Relaxed structures from a DFT study of gaseous B(CO); name: carbonylboron

They can include metastable forms and fragments. An ion may have rearranged or come apart. Learned potentials proposed many of the starting structures.

The neutral form of B(CO) (1 B, 1 C and 1 O atoms, quartet), relaxed in ωB97X-D3(BJ):
3
pbc="F F F"
B 1.238 0.322 -0.355
C -0.076 -0.02 0.022
O -1.162 -0.303 0.333

The cation of B(CO) (1 B, 1 C and 1 O atoms, charge +1, singlet), relaxed in ωB97X-D3(BJ):
3
pbc="F F F"
B 1.62 0.544 -0.553
C -0.31 -0.104 0.101
O -1.31 -0.44 0.452

The anion of B(CO) (1 B, 1 C and 1 O atoms, charge -1, triplet), relaxed in ωB97X-D3(BJ):
3
pbc="F F F"
B 1.28 0.339 -0.362
C -0.081 -0.021 0.023
O -1.199 -0.317 0.339
